Relaxed crystal structures

FeCo6Si3 (P21/m), relaxed in r2SCAN:
{"group": "P2_1/m", "cell": {"a": 6.825, "b": 3.912, "c": 8.323, "beta": 105.88}, "sites": [["Fe", "2e", 0.0523, 0.25, 0.3958], ["Co", "2e", 0.1611, 0.25, 0.7043], ["Co", "2e", 0.3628, 0.25, 0.3024], ["Co", "2e", 0.5425, 0.25, 0.9034], ["Co", "2e", 0.7422, 0.25, 0.4933], ["Co", "2e", 0.8496, 0.25, 0.7952], ["Co", "2e", 0.9413, 0.25, 0.0964], ["Si", "2e", 0.2436, 0.25, 0.0077], ["Si", "2e", 0.4549, 0.25, 0.6039], ["Si", "2e", 0.6514, 0.25, 0.1975]]}

FeCo2Al2 (I4/mmm), relaxed in r2SCAN:
{"group": "I4/mmm", "cell": {"a": 2.939, "c": 14.273}, "sites": [["Fe", "2a", 0, 0, 0], ["Co", "4e", 0, 0, 0.4036], ["Al", "4e", 0, 0, 0.1883]]}

La2Fe2Co15 (R-3m), relaxed in r2SCAN:
{"group": "R-3m", "cell": {"a": 8.455, "c": 12.242}, "sites": [["La", "6c", 0, 0, 0.3484], ["Fe", "6c", 0, 0, 0.0973], ["Co", "9d", 0.5, 0, 0.5], ["Co", "18f", 0.2815, 0, 0], ["Co", "18h", 0.1623, 0.8377, 0.1764]]}
